Relaxed crystal structures

Mg3Te2I2 (Pmn21), relaxed in r2SCAN+rVV10:
{"group": "Pmn2_1", "cell": {"a": 9.089, "b": 7.606, "c": 7.248}, "sites": [["Mg", "2a", 0, 0.1879, 0.49], ["Mg", "4b", 0.2486, 0.3608, 0.0259], ["I", "2a", 0, 0.8249, 0.3786], ["I", "2a", 0, 0.1666, 0.8885], ["Te", "4b", 0.2707, 0.3048, 0.3963]]}

K2Mg3Te4 (C222), relaxed in r2SCAN+rVV10:
{"group": "C222", "cell": {"a": 6.409, "b": 14.9, "c": 6.403}, "sites": [["K", "4k", 0.25, 0.25, 0.7553], ["Mg", "2a", 0, 0, 0], ["Mg", "2b", 0, 0.5, 0], ["Mg", "2c", 0.5, 0, 0.5], ["Te", "8l", 0.2464, 0.3888, 0.2469]]}

Rb2Mg3Te4 (C222), relaxed in r2SCAN+rVV10:
{"group": "C222", "cell": {"a": 6.484, "b": 15.101, "c": 6.478}, "sites": [["Rb", "4k", 0.25, 0.25, 0.751], ["Mg", "2a", 0, 0, 0], ["Mg", "2b", 0, 0.5, 0], ["Mg", "2c", 0.5, 0, 0.5], ["Te", "8l", 0.246, 0.392, 0.2462]]}

K2Mg3Te4 (Pm), relaxed in r2SCAN+rVV10:
{"group": "Pm", "cell": {"a": 7.955, "b": 11.221, "c": 7.17, "beta": 106.12}, "sites": [["Mg", "1a", 0.594, 0, 0.425], ["Mg", "1b", 0.4191, 0.5, 0.8816], ["Mg", "2c", 0.4965, 0.1522, 0.9877], ["Mg", "2c", 0.5261, 0.3478, 0.4999], ["Te", "1a", 0.2744, 0, 0.1366], ["Te", "1b", 0.7417, 0.5, 0.7927], ["Te", "1a", 0.6972, 0, 0.8234], ["Te", "1b", 0.3164, 0.5, 0.2171], ["Te", "2c", 0.2788, 0.2848, 0.6924], ["Te", "2c", 0.7429, 0.2158, 0.3334], ["K", "2c", -0.0011, 0.2509, -0.0052], ["K", "1a", 0.0927, 0, 0.5507], ["K", "1b", 0.9641, 0.5, 0.4293]]}

Rb2Mg3Te4 (Pm), relaxed in r2SCAN+rVV10:
{"group": "Pm", "cell": {"a": 8.313, "b": 11.629, "c": 7.062, "beta": 109.95}, "sites": [["Mg", "1a", 0.591, 0, 0.425], ["Mg", "1b", 0.4159, 0.5, 0.8621], ["Mg", "2c", 0.4901, 0.1519, 0.9785], ["Mg", "2c", 0.5209, 0.3493, 0.4914], ["Te", "1a", 0.2765, 0, 0.1076], ["Te", "1b", 0.7323, 0.5, 0.7977], ["Te", "1a", 0.6832, 0, 0.8356], ["Te", "1b", 0.3187, 0.5, 0.1962], ["Te", "2c", 0.2809, 0.2882, 0.6696], ["Te", "2c", 0.7312, 0.2129, 0.3494], ["Rb", "2c", -0.0055, 0.2482, 0.9762], ["Rb", "1a", 0.0954, 0, 0.5212], ["Rb", "1b", 0.9401, 0.5, 0.3923]]}

K2Mg3Te4 (Cm), relaxed in r2SCAN+rVV10:
{"group": "Cm", "cell": {"a": 16.128, "b": 11.047, "c": 7.264, "beta": 103.4}, "sites": [["Mg", "2a", 0.297, 0, 0.425], ["Mg", "2a", 0.7225, 0, 0.8901], ["Mg", "4b", 0.2566, 0.1504, 0.9891], ["Mg", "4b", 0.2694, 0.3506, 0.4948], ["Te", "2a", 0.1454, 0, 0.1469], ["Te", "2a", 0.8759, 0, 0.775], ["Te", "2a", 0.3581, 0, 0.8153], ["Te", "2a", 0.6652, 0, 0.2188], ["Te", "4b", 0.152, 0.2789, 0.703], ["Te", "4b", 0.373, 0.2191, 0.3179], ["K", "4b", 0.0068, 0.2587, 0.9963], ["K", "2a", 0.0324, 0, 0.5147], ["K", "2a", 0.5188, 0, 0.4948]]}

K2Mg3Te4 (P1), relaxed in r2SCAN+rVV10:
{"group": "P1", "cell": {"a": 8.382, "b": 11.086, "c": 7.179, "alpha": 90.05, "beta": 79.5, "gamma": 70.58}, "sites": [["Mg", "1a", 0.594, 0.852, 0.128], ["Mg", "1a", 0.4156, 0.3938, 0.6701], ["Mg", "1a", 0.5026, 0.0322, 0.7362], ["Mg", "1a", 0.5001, 0.7295, 0.732], ["Mg", "1a", 0.5295, 0.2074, 0.2325], ["Mg", "1a", 0.5262, 0.5121, 0.2324], ["Te", "1a", 0.2844, 0.9353, 1.003], ["Te", "1a", 0.7344, 0.3078, 0.4213], ["Te", "1a", 0.7074, 0.8288, 0.4671], ["Te", "1a", 0.3171, 0.4108, 0.0593], ["Te", "1a", 0.2786, 0.2086, 0.548], ["Te", "1a", 0.2836, 0.6492, 0.5493], ["Te", "1a", 0.7492, 0.0289, 0.9506], ["Te", "1a", 0.7371, 0.5944, 0.9554], ["K", "1a", 0.0356, 0.9883, 0.4967], ["K", "1a", 0.9739, 0.5068, 0.4744], ["K", "1a", 0.9986, 0.2553, 0.9787], ["K", "1a", 0.0574, 0.7254, 0.0262]]}

K2MgTe2 (Cmc21), relaxed in r2SCAN+rVV10:
{"group": "Cmc2_1", "cell": {"a": 4.779, "b": 18.223, "c": 8.42}, "sites": [["K", "4a", 0, 0.2986, 0.475], ["K", "4a", 0, 0.4554, 0.1783], ["Mg", "4a", 0, 0.0859, 0.3098], ["Te", "4a", 0, 0.0535, -0.0251], ["Te", "4a", 0, 0.3355, 0.8754]]}

Cs2MgTe2 (Cmc21), relaxed in r2SCAN+rVV10:
{"group": "Cmc2_1", "cell": {"a": 4.919, "b": 19.03, "c": 9.347}, "sites": [["Cs", "4a", 0, 0.2944, 0.47], ["Cs", "4a", 0, 0.4379, 0.184], ["Mg", "4a", 0, 0.078, 0.2979], ["Te", "4a", 0, 0.0453, 0.9887], ["Te", "4a", 0, 0.3466, 0.8434]]}

Na2MgTe2 (Cmc21), relaxed in r2SCAN:
{"group": "Cmc2_1", "cell": {"a": 4.57, "b": 17.408, "c": 7.665}, "sites": [["Na", "4a", 0, 0.3035, 0.55], ["Na", "4a", 0, 0.4607, 0.2256], ["Mg", "4a", 0, 0.0929, 0.3785], ["Te", "4a", 0, 0.0591, 0.0173], ["Te", "4a", 0, 0.3239, 0.9675]]}

Na2Mg3Te4 (Pm), relaxed in r2SCAN:
{"group": "Pm", "cell": {"a": 7.505, "b": 10.532, "c": 7.274, "beta": 101.81}, "sites": [["Mg", "1a", 0.6, 0, 0.374], ["Mg", "1b", 0.3973, 0.5, 0.834], ["Mg", "2c", 0.5001, 0.1554, 0.9398], ["Mg", "2c", 0.5153, 0.345, 0.4432], ["Te", "1a", 0.2698, 0, 0.1168], ["Te", "1b", 0.7358, 0.5, 0.7271], ["Te", "1a", 0.7218, 0, 0.7594], ["Te", "1b", 0.2873, 0.5, 0.1739], ["Te", "2c", 0.2564, 0.2716, 0.6511], ["Te", "2c", 0.7575, 0.2251, 0.2591], ["Na", "2c", -0.0069, 0.247, 0.9413], ["Na", "1a", 0.0706, 0, 0.4696], ["Na", "1b", 0.9826, 0.5, 0.4178]]}
